Relaxed structures from a DFT study of an O vacancy near the interface of amorphous Al2O3 on amorphous In3GaZn2O8

They can include metastable forms and reference structures, such as a clean host or a free molecule. Learned potentials proposed many of the starting structures, and made any amorphous part.

A periodic cell (Al52Ga10In30O157Zn20, charge +1, net moment 1 μB), relaxed in r2SCAN:
269
Lattice="11 0 0 0 11 0 0 0 26.1985" pbc="T T T"
O 0.365 10.144 0.194
In 8.311 3.438 0.335
O 7.404 9.219 0.301
In 2.563 3.757 0.556
Zn 3.536 0.347 0.73
Zn 6.862 0.072 0.784
O 9.291 5.121 0.97
In 9.311 9.062 1.115
O 6.028 3.013 1.235
In 3.326 7.439 1.164
O 1.263 7.779 1.184
O 3.869 5.278 1.401
In 0.113 6.029 1.442
Zn 0.064 2.541 1.595
O 3.23 9.713 1.747
O 9.217 2.256 1.755
O 3.237 2.072 1.865
Ga 5.592 4.65 1.98
Zn 1.291 9.8 1.977
O 1.091 4.06 2.299
O 9.451 7.468 2.43
O 5.853 10.928 2.449
O 0.827 0.852 2.544
O 8.775 10.524 2.528
O 6.609 6.012 2.628
Zn 8.504 5.727 2.661
In 5.204 1.862 2.866
O 3.843 7.312 3.169
Ga 10.258 0.164 3.42
Ga 2.266 1.642 3.45
Zn 8.787 2.741 3.549
Zn 3.656 5.272 3.475
O 4.957 3.855 3.623
O 0.55 6.543 3.644
O 0.166 9.501 3.624
In 4.277 9.528 3.569
O 7.069 1.955 3.927
O 9.383 4.521 4.041
O 3.685 0.608 4.176
Ga 10.15 7.756 4.152
In 7.248 10.674 4.222
In 0.567 4.461 4.345
Zn 2.206 7.272 4.397
O 6.072 8.944 4.373
O 9.966 1.508 4.59
In 6.397 6.909 4.639
O 1.73 2.655 4.887
O 2.536 5.407 4.982
O 8.519 7.161 5.062
O 2.904 8.887 5.201
Zn 1.08 9.588 5.378
In 6.32 2.924 5.628
O 8.791 10.171 5.634
O 6.809 5.022 5.696
O 10.841 8.124 5.908
O 6.29 0.576 6.004
Zn 4.276 0.648 6.064
In 8.938 5.005 6.112
O 5.026 6.899 6.273
O 4.417 2.624 6.414
O 0.138 4.867 6.363
In 9.182 1.056 6.502
Zn 1.151 1.634 6.509
In 2.896 4.131 6.494
O 8.126 2.98 6.738
In 8.859 8.424 6.904
O 1.067 10.716 6.885
Zn 0.363 6.614 7.111
In 3.883 8.348 7.124
Zn 5.801 5.508 7.354
O 10.592 2.123 7.476
O 4.247 10.402 7.594
O 9.352 6.434 7.684
O 2.109 2.761 7.817
O 1.791 7.802 7.862
O 7.113 8.74 8.015
In 6.416 10.767 7.984
O 4.106 4.757 8.175
Ga 0.912 9.494 8.231
O 8.353 0.565 8.388
In 4.019 2.542 8.685
O 5.934 1.739 8.829
In 7.776 2.783 8.849
O 10.155 9.145 8.794
O 6.795 4.829 8.913
In 0.339 3.022 9.154
Zn 8.6 5.612 9.281
O 4.356 8.111 9.256
O 9.408 3.865 9.735
Zn 2.304 7.513 9.812
O 1.79 9.675 9.85
In 3.925 10.149 9.89
O 3.237 1.114 10.023
In 6.55 8.22 9.984
In 4.841 5.178 10.133
In 9.225 0.055 10.196
O 6.057 10.294 10.192
Ga 10.166 8.043 10.35
O 10.812 1.335 10.379
O 1.829 3.74 10.398
O 8.499 7.215 10.428
O 0.548 6.901 10.606
Zn 1.457 0.44 10.675
O 4.652 3.212 10.718
Zn 5.947 1.573 10.895
O 7.926 1.669 10.868
O 3.214 6.318 11.068
O 6.025 6.503 11.184
Ga 3.002 2.719 11.55
O 9.864 9.508 11.53
In 1.435 5.302 11.844
In 9.208 2.943 11.866
O 3.72 9.543 12.02
Zn 7.883 6.37 12.149
O 2.079 1.28 12.324
In 4.486 7.495 12.305
O 10.828 4.007 12.42
O 7.941 4.52 12.615
O 6.259 8.607 12.634
O 5.284 1.24 12.689
O 2.911 4.063 12.828
Zn 5.495 10.362 12.808
O 9.992 1.387 13.293
Ga 9.917 8.951 13.304
O 8.696 7.55 13.506
Ga 0.81 1.427 13.597
In 2.44 9.462 13.646
O 0.617 8.361 13.739
O 0.924 5.641 14.035
O 3.4 7.528 14.012
Al 10.947 4.215 14.146
Ga 5.873 2.058 14.195
O 5.672 3.902 14.269
Al 7.523 4.203 14.298
Zn 3.837 4.494 14.347
O 7.687 2.401 14.471
In 7.124 8.499 14.564
O 1.288 10.939 14.579
O 0.912 2.868 14.732
O 6.323 10.43 14.676
O 9.397 9.908 14.824
O 9.444 4.479 15.048
Al 0.748 7.074 14.954
In 9.131 1.064 15.209
O 7.28 5.685 15.376
O 3.053 9.379 15.731
O 5.232 1.563 15.922
O 4.038 5.754 15.9
O 10.206 7.236 15.868
Al 3.631 7.626 15.85
O 5.612 7.668 15.94
Al 8.97 5.954 15.97
O 1.915 6.879 16.235
Al 6.127 0.054 16.285
O 2.988 3.511 16.28
Al 9.755 8.94 16.307
Al 1.798 10.513 16.26
Al 5.758 5.835 16.389
Al 1.214 2.628 16.481
O 8.07 8.447 16.622
O 10.381 2.044 16.7
Al 2.372 5.182 16.688
O 7.811 0.381 16.787
O 2.039 1.127 16.882
Al 4.529 2.866 16.936
O 0.277 9.7 16.941
O 0.639 4.292 17.073
O 5.723 4.171 17.235
Al 9.778 3.569 17.408
O 5.489 9.845 17.41
Al 6.527 8.265 17.477
O 8.895 5.157 17.559
O 8.035 2.881 17.826
O 3.855 7.736 17.873
O 6.614 6.394 17.974
Al 7.259 4.452 18.117
O 2.578 10.248 18.235
Al 7.914 1.223 18.329
Al 4.071 9.392 18.34
O 4.187 2.03 18.437
O 2.554 5.286 18.445
Al 2.537 1.125 18.689
Al 0.825 9.586 18.669
O 1.419 2.547 18.839
Al 2.71 6.941 18.955
Al 1.124 4.351 19.082
O 6.461 0.636 19.173
O 10.179 3.475 19.219
O 1.325 7.976 19.184
O 6.814 8.55 19.238
O 10.142 9.056 19.272
O 9.318 0.872 19.356
Al 10.875 1.832 19.548
O 0.057 5.719 19.524
O 0.753 0.158 19.584
Al 7.21 6.826 19.681
Al 5.043 1.569 19.939
O 7.486 4.719 19.891
Al 10.664 7.418 19.936
Al 9.428 5.024 19.982
O 8.917 6.795 20.043
O 4.522 9.36 20.153
Al 9.491 10.341 20.244
Al 6.376 10.013 20.252
O 3.329 0.889 20.387
O 3.429 6.776 20.558
O 1.922 4.279 20.901
O 5.922 6.405 20.865
O 5.823 2.87 20.989
O 7.966 10.217 21.036
O 0.429 1.869 21.286
Al 6.149 4.67 21.313
Al 4.824 7.785 21.276
O 5.545 0.362 21.369
Al 0.945 0.139 21.457
Al 3.787 10.517 21.458
O 2.109 9.768 21.585
O 9.768 4.677 21.706
Al 2.968 5.495 21.676
O 0.134 7.402 21.662
O 10.4 10.351 21.741
O 6.179 8.769 21.982
Al 1.402 3.056 22.061
Al 6.479 1.659 22.231
O 4.411 4.684 22.408
Al 1.697 8.102 22.422
Al 0.153 5.707 22.536
O 8.119 2.237 22.629
Al 7.584 9.559 22.617
O 3.683 8.092 22.674
O 7.147 4.866 22.837
O 1.897 6.28 22.818
O 2.79 2.353 22.95
Al 8.715 3.943 22.912
O 0.697 4.013 23.297
O 3.936 10.86 23.282
O 0.985 0.373 23.416
O 7.092 0.073 23.531
Al 4.154 3.307 23.514
O 8.973 8.861 23.49
Al 10.465 9.994 23.451
O 5.518 2.147 23.673
Al 2.608 0.823 23.849
O 0.735 8.767 23.888
O 10.135 5.85 23.994
Al 8.461 1.389 24.22
Al 4.152 8.056 24.33
Al 5.417 10.995 24.287
Al 6.588 5.607 24.395
Al 9.382 7.343 24.423
O 9.302 3.348 24.52
O 9.816 0.31 24.556
O 5.417 9.26 24.747
O 7.717 6.928 24.823
Al 10.982 4.07 24.894
O 5.304 6.799 24.929
O 4.04 3.379 25.276
Al 0.475 0.708 25.371
O 6.639 4.216 25.397
O 2.813 8.148 25.433
Al 6.578 8.13 25.437
O 2.301 0.74 25.532
Al 5.727 2.591 25.625
O 7.475 1.642 25.679
Al 0.968 8.496 25.676
O 0.384 2.457 25.829
O 5.157 0.773 25.875
O 10.234 7.85 25.855
O 1.063 5.03 25.962

A periodic cell (Al52Ga10In30O157Zn20, charge +2), relaxed in r2SCAN:
269
Lattice="11 0 0 0 11 0 0 0 26.1985" pbc="T T T"
O 0.31 10.09 0.208
O 7.406 9.275 0.311
In 8.364 3.407 0.37
In 2.544 3.723 0.625
Zn 6.832 0.084 0.815
Zn 3.548 0.312 0.751
O 9.211 5.128 0.999
In 9.322 9.027 1.098
O 5.947 3.005 1.221
Ga 5.725 4.861 1.193
In 3.264 7.415 1.159
O 1.208 7.733 1.159
O 3.9 5.272 1.321
In 0.059 5.982 1.427
Zn 0.08 2.401 1.646
O 9.223 2.174 1.749
O 3.224 9.654 1.742
O 3.236 2.023 1.887
Zn 1.285 9.77 1.972
O 1.05 3.99 2.255
O 9.45 7.423 2.41
O 5.807 10.983 2.451
O 0.845 0.769 2.592
O 6.511 5.826 2.551
O 8.805 10.467 2.551
Zn 8.446 5.694 2.71
In 5.234 1.949 2.887
O 3.922 7.258 3.108
Ga 10.265 0.067 3.511
Ga 2.303 1.56 3.485
Zn 4.119 5.234 3.451
Zn 8.834 2.702 3.554
O 0.592 6.501 3.604
O 0.204 9.426 3.63
In 4.293 9.49 3.554
O 7.131 1.906 3.929
O 9.419 4.489 4.01
O 4.8 3.581 4.082
Ga 10.201 7.709 4.125
O 3.65 0.481 4.221
O 6.132 8.897 4.238
In 7.266 10.663 4.203
In 0.647 4.435 4.31
Zn 2.303 7.138 4.348
O 10.013 1.482 4.603
In 6.458 6.902 4.637
O 2.669 5.296 4.823
O 1.755 2.598 4.892
O 8.56 7.132 5.016
O 2.945 8.768 5.173
Zn 1.149 9.498 5.383
In 6.303 2.9 5.602
O 8.86 10.154 5.584
O 6.866 5.015 5.652
O 10.867 8.074 5.892
O 6.334 0.487 5.998
Zn 4.312 0.537 6.068
In 8.983 4.955 6.089
O 5.071 6.872 6.227
In 3.06 3.973 6.301
O 0.153 4.855 6.294
In 9.173 1.039 6.5
Zn 1.161 1.607 6.539
O 4.484 2.442 6.555
O 8.106 2.952 6.732
In 8.915 8.402 6.881
O 1.127 10.674 6.861
Zn 0.398 6.568 7.096
In 3.893 8.266 7.118
Zn 5.849 5.474 7.314
O 10.587 2.109 7.47
O 4.287 10.303 7.59
O 9.378 6.394 7.657
O 2.116 2.813 7.773
O 1.807 7.768 7.851
O 7.146 8.698 7.943
In 6.445 10.737 8.003
O 4.149 4.726 8.084
Ga 0.936 9.473 8.223
O 8.376 0.54 8.401
In 4.011 2.522 8.692
O 10.182 9.108 8.761
O 5.954 1.702 8.893
In 7.779 2.771 8.853
O 6.819 4.825 8.892
In 0.358 3.015 9.136
O 4.388 8.021 9.219
Zn 8.633 5.59 9.268
O 9.421 3.845 9.74
Zn 2.276 7.503 9.82
O 1.821 9.632 9.839
In 6.567 8.139 9.895
In 3.966 10.089 9.869
O 3.276 1.05 9.977
In 4.798 5.207 10.06
In 9.239 0.085 10.232
O 6.1 10.188 10.165
O 10.87 1.302 10.338
Ga 10.157 8.044 10.338
O 1.806 3.76 10.408
O 8.501 7.194 10.409
O 0.525 6.893 10.61
Zn 1.518 0.428 10.654
O 4.619 3.243 10.703
Zn 5.939 1.627 10.911
O 7.94 1.688 10.891
O 3.197 6.319 11.059
O 6.019 6.479 11.152
O 9.855 9.505 11.517
Ga 2.986 2.781 11.566
In 9.197 2.973 11.907
In 1.407 5.324 11.872
O 3.75 9.521 11.995
Zn 7.868 6.407 12.162
O 2.106 1.312 12.299
In 4.501 7.463 12.305
O 10.812 4.024 12.48
O 5.318 1.214 12.677
O 7.973 4.567 12.684
O 6.263 8.557 12.681
O 2.906 4.112 12.839
Zn 5.529 10.331 12.784
O 10.015 1.384 13.278
Ga 9.934 8.96 13.303
O 8.718 7.561 13.513
Ga 0.837 1.444 13.58
In 2.469 9.46 13.629
O 0.634 8.374 13.732
O 3.406 7.533 14.006
O 0.918 5.662 14.056
Ga 5.898 2.018 14.197
Al 10.963 4.224 14.211
O 5.655 3.868 14.27
Al 7.461 4.204 14.324
Zn 3.824 4.472 14.383
O 7.711 2.412 14.459
O 1.327 10.95 14.545
In 7.153 8.524 14.582
O 0.948 2.868 14.734
O 6.35 10.462 14.67
O 9.408 9.918 14.824
Al 0.762 7.101 14.966
In 9.166 1.075 15.206
O 9.523 4.443 15.249
O 7.301 5.671 15.41
O 3.09 9.4 15.718
Al 3.65 7.647 15.845
O 5.259 1.573 15.931
O 4.056 5.781 15.899
O 10.224 7.261 15.884
O 5.634 7.69 15.946
Al 8.977 5.995 16.031
O 1.937 6.912 16.239
Al 1.832 10.536 16.23
Al 6.154 0.068 16.288
O 3.023 3.537 16.265
Al 9.774 8.966 16.317
Al 5.764 5.866 16.412
Al 1.251 2.642 16.491
O 8.091 8.446 16.634
O 10.418 2.05 16.699
Al 2.394 5.211 16.688
O 7.841 0.395 16.784
O 2.091 1.143 16.857
Al 4.555 2.887 16.932
O 0.311 9.729 16.913
O 0.685 4.329 17.038
O 5.731 4.201 17.244
Al 9.793 3.633 17.284
O 5.516 9.868 17.421
Al 6.54 8.284 17.489
O 8.909 5.224 17.64
O 8.05 2.93 17.764
O 3.877 7.758 17.883
O 6.61 6.427 17.993
Al 7.263 4.48 18.128
O 2.607 10.277 18.234
Al 7.937 1.281 18.302
Al 4.09 9.413 18.338
O 4.206 2.067 18.437
O 2.575 5.311 18.447
Al 0.849 9.62 18.64
Al 2.562 1.152 18.671
O 1.448 2.578 18.793
Al 1.12 4.38 19.044
Al 2.72 6.967 18.958
O 10.215 3.514 19.131
O 6.477 0.706 19.157
O 1.344 8.018 19.177
O 10.148 9.095 19.224
O 9.325 0.914 19.34
O 6.816 8.584 19.252
O 0.769 0.195 19.542
Al 10.886 1.873 19.49
O 0.08 5.767 19.482
Al 7.217 6.859 19.696
Al 5.056 1.633 19.945
O 7.476 4.75 19.901
Al 9.441 5.053 19.884
Al 10.668 7.458 19.898
O 8.927 6.828 20.025
O 4.543 9.409 20.16
Al 6.383 10.091 20.207
Al 9.49 10.373 20.206
O 3.335 0.944 20.389
O 3.436 6.812 20.572
O 1.916 4.316 20.91
O 5.945 6.45 20.912
O 5.811 2.937 21.017
O 7.965 10.247 21.011
O 0.448 1.898 21.244
Al 6.181 4.715 21.34
Al 4.829 7.827 21.299
Al 0.954 0.172 21.402
O 5.573 0.433 21.366
Al 3.799 10.572 21.438
O 9.798 4.659 21.597
O 0.13 7.454 21.624
O 2.122 9.812 21.581
Al 2.953 5.535 21.693
O 10.409 10.39 21.698
Al 1.381 3.091 22.051
O 6.152 8.813 22.05
Al 6.504 1.747 22.248
Al 1.681 8.132 22.402
O 4.389 4.745 22.47
Al 0.101 5.74 22.459
Al 7.574 9.621 22.595
O 8.13 2.364 22.671
O 3.657 8.098 22.693
O 1.838 6.298 22.819
O 7.129 4.896 22.929
O 2.752 2.397 23
Al 8.819 4.142 22.98
O 0.624 4.022 23.294
O 3.941 10.916 23.253
O 0.96 0.395 23.417
Al 10.459 10.042 23.407
O 7.09 0.137 23.527
Al 4.125 3.351 23.541
O 8.966 8.933 23.453
O 5.524 2.232 23.704
Al 2.59 0.827 23.843
O 9.856 5.859 23.753
O 0.712 8.795 23.869
Al 8.476 1.46 24.203
Al 5.412 0.012 24.254
Al 9.325 7.394 24.331
Al 4.109 8.095 24.349
Al 6.554 5.727 24.401
O 9.799 0.337 24.556
O 9.332 3.37 24.59
O 7.661 7.053 24.788
O 5.36 9.309 24.768
Al 0.067 3.873 24.931
O 5.259 6.865 25.024
O 4.032 3.38 25.32
Al 0.481 0.626 25.366
O 2.765 8.135 25.44
Al 6.545 8.224 25.447
O 2.31 0.617 25.527
O 7.439 1.749 25.64
Al 5.679 2.518 25.64
Al 0.924 8.459 25.648
O 6.551 4.509 25.665
O 10.203 7.79 25.79
O 5.158 0.75 25.866
O 0.443 2.356 25.866
O 1.023 4.97 25.95

A periodic cell (Al52Ga10In30O157Zn20), relaxed in r2SCAN:
269
Lattice="11 0 0 0 11 0 0 0 26.1985" pbc="T T T"
O 0.358 10.035 0.23
In 8.346 3.473 0.343
O 7.529 9.371 0.279
In 2.676 3.808 0.624
Zn 3.577 0.351 0.736
Zn 6.955 0.162 0.781
O 9.38 5.116 1.022
In 3.93 7.587 1.017
O 1.494 7.691 1.135
In 9.415 9.107 1.063
O 6.082 2.973 1.242
In 0.215 6.057 1.366
O 3.982 5.214 1.499
Zn 0.133 2.504 1.59
O 9.269 2.269 1.745
O 3.273 9.793 1.827
O 3.306 2.073 1.889
Ga 5.685 4.604 2.012
Zn 1.376 9.569 1.968
O 1.145 4.047 2.296
O 9.513 7.525 2.416
O 5.947 10.923 2.46
O 0.891 0.862 2.555
O 8.874 10.517 2.574
Zn 8.607 5.762 2.672
O 6.708 5.935 2.713
In 5.264 1.835 2.866
O 3.959 7.312 3.222
Ga 10.366 0.157 3.418
Ga 2.33 1.622 3.451
Zn 8.874 2.725 3.541
Zn 3.759 5.294 3.487
O 0.591 6.558 3.648
O 0.257 9.481 3.636
In 4.346 9.51 3.581
O 5.051 3.809 3.7
O 7.154 1.947 3.936
O 9.451 4.507 4.066
Ga 10.199 7.778 4.139
O 3.755 0.611 4.2
In 7.329 10.675 4.199
In 0.632 4.482 4.319
Zn 2.284 7.279 4.277
O 6.13 8.971 4.441
O 10.044 1.488 4.611
In 6.411 6.921 4.631
O 1.786 2.652 4.888
O 2.599 5.404 4.974
O 8.561 7.161 5.046
O 2.945 8.877 5.214
Zn 1.138 9.569 5.393
In 6.34 2.98 5.565
O 6.852 5.057 5.723
O 8.826 10.168 5.659
O 10.861 8.136 5.921
O 6.36 0.591 6.013
Zn 4.351 0.66 6.064
In 8.985 5.009 6.1
O 5.083 6.922 6.306
O 4.472 2.632 6.44
O 0.206 4.862 6.361
In 9.168 1.073 6.484
Zn 1.141 1.634 6.476
In 2.911 4.099 6.466
O 8.134 2.998 6.731
In 8.881 8.412 6.886
O 1.116 10.719 6.888
Zn 0.411 6.617 7.077
In 3.9 8.355 7.109
Zn 5.819 5.505 7.361
O 10.598 2.118 7.468
O 4.287 10.407 7.594
O 9.384 6.423 7.678
O 2.129 2.739 7.805
O 1.813 7.81 7.862
O 7.156 8.742 8.025
In 6.45 10.765 7.978
O 4.111 4.76 8.17
Ga 0.926 9.499 8.225
O 8.373 0.579 8.389
In 4.038 2.545 8.679
In 7.782 2.783 8.836
O 10.174 9.152 8.793
O 5.949 1.731 8.851
O 6.804 4.827 8.925
In 0.357 3.01 9.138
O 4.371 8.116 9.246
Zn 8.618 5.604 9.27
O 9.42 3.854 9.719
Zn 2.314 7.527 9.807
O 1.812 9.675 9.842
In 3.95 10.153 9.881
O 3.26 1.115 10.024
In 6.558 8.216 9.973
In 4.841 5.183 10.127
In 9.245 0.062 10.189
O 6.08 10.283 10.185
Ga 10.169 8.046 10.34
O 10.842 1.322 10.361
O 1.84 3.743 10.383
O 8.506 7.21 10.413
O 0.553 6.909 10.594
Zn 1.485 0.434 10.676
O 4.656 3.221 10.715
Zn 5.959 1.584 10.9
O 7.94 1.662 10.865
O 3.217 6.327 11.058
O 6.021 6.514 11.173
Ga 3.008 2.727 11.548
O 9.855 9.51 11.517
In 1.44 5.308 11.83
In 9.206 2.945 11.862
O 3.718 9.551 12.015
Zn 7.883 6.377 12.139
O 2.084 1.287 12.323
In 4.484 7.501 12.307
O 10.838 3.998 12.389
O 7.915 4.518 12.563
O 6.253 8.609 12.635
O 5.284 1.242 12.68
O 2.916 4.076 12.818
Zn 5.492 10.365 12.815
O 9.99 1.382 13.277
Ga 9.909 8.961 13.298
O 8.687 7.563 13.484
Ga 0.807 1.426 13.594
O 0.612 8.373 13.717
In 2.438 9.474 13.652
O 0.906 5.659 13.992
O 3.389 7.535 14.004
Al 10.945 4.222 14.116
Ga 5.87 2.062 14.192
O 5.666 3.904 14.231
Al 7.516 4.216 14.259
O 7.686 2.41 14.439
Zn 3.824 4.478 14.363
In 7.116 8.5 14.567
O 1.285 10.948 14.585
O 0.912 2.88 14.71
O 6.327 10.443 14.67
O 9.392 9.914 14.816
Al 0.734 7.081 14.932
O 9.417 4.51 14.95
In 9.115 1.067 15.2
O 7.262 5.707 15.326
O 3.033 9.38 15.725
O 10.188 7.244 15.84
O 5.228 1.567 15.912
O 4.029 5.759 15.895
Al 8.958 5.95 15.924
Al 3.617 7.627 15.854
O 5.598 7.675 15.924
O 1.896 6.871 16.21
Al 6.123 0.058 16.288
O 2.99 3.515 16.26
Al 9.744 8.949 16.308
Al 1.79 10.52 16.284
Al 5.755 5.841 16.372
Al 1.2 2.632 16.466
O 8.055 8.462 16.609
O 10.366 2.053 16.663
Al 2.348 5.177 16.683
O 7.809 0.386 16.783
O 2.033 1.145 16.881
Al 4.522 2.865 16.942
O 0.254 9.717 16.95
O 0.624 4.291 17.033
O 5.728 4.168 17.199
Al 9.769 3.553 17.422
O 5.465 9.841 17.383
O 8.874 5.132 17.492
Al 6.513 8.269 17.475
O 8.027 2.865 17.836
O 6.606 6.399 17.943
O 3.821 7.746 17.85
Al 7.253 4.442 18.104
O 2.552 10.262 18.218
Al 7.902 1.208 18.347
Al 4.051 9.403 18.332
O 4.193 2.036 18.442
O 2.525 5.286 18.432
Al 2.531 1.141 18.714
Al 0.798 9.617 18.695
O 1.403 2.555 18.84
Al 2.674 6.947 18.935
Al 1.104 4.355 19.108
O 6.451 0.602 19.159
O 10.175 3.478 19.207
O 1.299 7.993 19.163
O 6.795 8.544 19.227
O 10.12 9.08 19.288
O 9.302 0.872 19.384
O 0.028 5.736 19.475
O 0.741 0.178 19.618
Al 10.866 1.834 19.581
Al 7.191 6.811 19.673
O 7.485 4.745 19.86
Al 10.64 7.429 19.925
Al 5.06 1.56 19.959
Al 9.412 5.029 19.984
O 8.901 6.803 20.025
O 4.485 9.369 20.118
Al 6.356 9.989 20.287
Al 9.459 10.342 20.289
O 3.339 0.895 20.388
O 3.393 6.758 20.524
O 5.894 6.397 20.835
O 1.86 4.289 20.899
O 5.876 2.86 20.969
O 7.947 10.181 21.086
Al 4.78 7.769 21.234
O 0.403 1.894 21.311
Al 6.121 4.666 21.336
O 5.55 0.373 21.369
Al 0.902 0.169 21.547
Al 3.771 10.504 21.468
O 0.106 7.434 21.646
O 2.067 9.814 21.581
O 9.798 4.644 21.664
Al 2.919 5.503 21.665
O 10.362 10.357 21.792
O 6.115 8.783 21.91
Al 1.371 3.084 22.092
Al 6.497 1.675 22.276
O 4.363 4.634 22.285
Al 1.675 8.143 22.419
Al 0.06 5.758 22.561
O 3.62 8.171 22.57
O 8.14 2.287 22.69
Al 7.484 9.52 22.669
O 7.147 4.893 22.84
O 1.84 6.296 22.813
O 2.774 2.416 22.999
Al 8.773 4.085 23.008
O 0.641 4.048 23.324
O 3.97 10.885 23.283
O 1.024 0.452 23.429
O 7.047 0.073 23.54
Al 4.157 3.375 23.526
O 8.852 8.769 23.535
Al 10.32 9.848 23.458
O 5.549 2.28 23.668
O 9.764 5.843 23.823
Al 2.658 0.858 23.87
O 0.691 8.787 23.874
Al 8.52 1.41 24.23
Al 4.148 7.914 24.208
Al 5.417 10.825 24.329
Al 6.511 5.612 24.389
O 5.011 6.435 24.405
O 9.812 0.218 24.552
O 9.372 3.292 24.576
Al 9.151 7.279 24.561
O 5.471 9.088 24.684
Al 0.094 3.784 24.95
O 7.494 6.947 25.117
Al 0.52 0.551 25.325
O 4.054 3.353 25.306
O 2.82 8.181 25.286
O 6.687 4.22 25.421
O 2.337 0.597 25.537
Al 5.773 2.582 25.576
Al 1.064 8.401 25.635
O 7.521 1.655 25.684
O 5.199 0.733 25.848
O 0.42 2.266 25.848
O 10.287 7.717 25.841
O 1.07 4.885 25.942
Al 6.395 8.157 25.904
